HfVInN (P-3m1)

HfVInN was built from HfTiInN (P-3m1; itself a constructed crystal) by replacing Ti by V.

How was it computed?
Structure relaxed by r2SCAN in our DFT code. Relaxed separately: the hybrid HSE06 (our DFT code) and PBEsol (our DFT code).

Computing times, on virtual CPUs of a shared AMD EPYC server
Method | k-points | One run
r2SCAN (our DFT code) | 14×14×3 | 64 s on 1 CPU
PBEsol (our DFT code) | 14×14×3 | 44 s on 1 CPU
mBEEF (VASP) | 14×14×3 | not given
r2SCAN+D3(BJ)-ATM (our DFT code) | 14×14×3 | 39 s on 1 CPU
HSE06 (our DFT code) | 11×11×3 | 26 s on 8 CPUs
PBEsol+DMFT (w2dynamics) | 14×14×4 | not given
One run is the wall time to compute the 8-atom cell from scratch, at fixed geometry with those k-points, plus any analysis of its bands, orbitals and charges, which differs between methods. DMFT's k-points and times are for primitive cells, which can have fewer atoms, and one run covers its bands and all the iterations of its loop.

The resistivity is only the part that phonons cause in a perfect, ordered crystal, by the Boltzmann equation with harmonic phonons and no thermal expansion. In tests, half of 74 compounds measured 1.1 to 2 times r2SCAN's value, or 1.2 to 2.1 times PBEsol's, in part from their defects. A quarter measured more, carbides often several times as much, and a few about a third less than was computed. Spin-orbit coupling is left out, and can matter with Hf: in tests with Ta, W, Re, Ir and Pt, leaving it out put the resistivity 4 to 36% low. The mean over directions is the inverse of the mean conductivity, and is near a polycrystal's value. HSE06 tends to make a metal's bands too wide and its moments too large, so a GGA is often nearer to measurement.

Where are the atoms?
The crystal is trigonal (P-3m1). Its primitive cell in fractional coordinates:
a, b, c = 3.173, 3.173, 13.809 Å; α, β, γ = 90°, 90°, 120°
N 0 0 0
N 0 0 0.5
V 0.3333 0.6667 0.4377
V 0.6667 0.3333 0.5623
In 0.3333 0.6667 0.7279
In 0.6667 0.3333 0.2721
Hf 0.3333 0.6667 0.0923
Hf 0.6667 0.3333 0.9077

What is known of its stability?
At 0 K, r2SCAN finds no imaginary vibration in a supercell of 400 atoms.

What does the calculation predict?
Formation energy (eV/atom): r2SCAN gives −0.905, HSE06 gives −0.868, PBEsol gives −0.912
Volume per atom (Å³): r2SCAN gives 15.05, HSE06 gives 14.98, PBEsol gives 14.72
Resistivity from phonons at 300 K (mean over directions), in μΩ cm: r2SCAN gives 45.2, PBEsol gives 48.6
Bulk modulus (GPa): PBEsol gives 156

It has no band gap in r2SCAN, and the states at the Fermi level are mainly V d and Hf d. It has none in HSE06 either. Dynamical mean-field theory (PBEsol+DMFT in w2dynamics; U = 5.8 eV and J = 0.64 eV on V d; a static U of 6 eV on N p) describes the paramagnet at 600 K. Such results depend on U and J, and some true Mott insulators stay metals. The paramagnet is a Fermi liquid. It has a mass enhancement of 1.2 and no large unscreened d moment.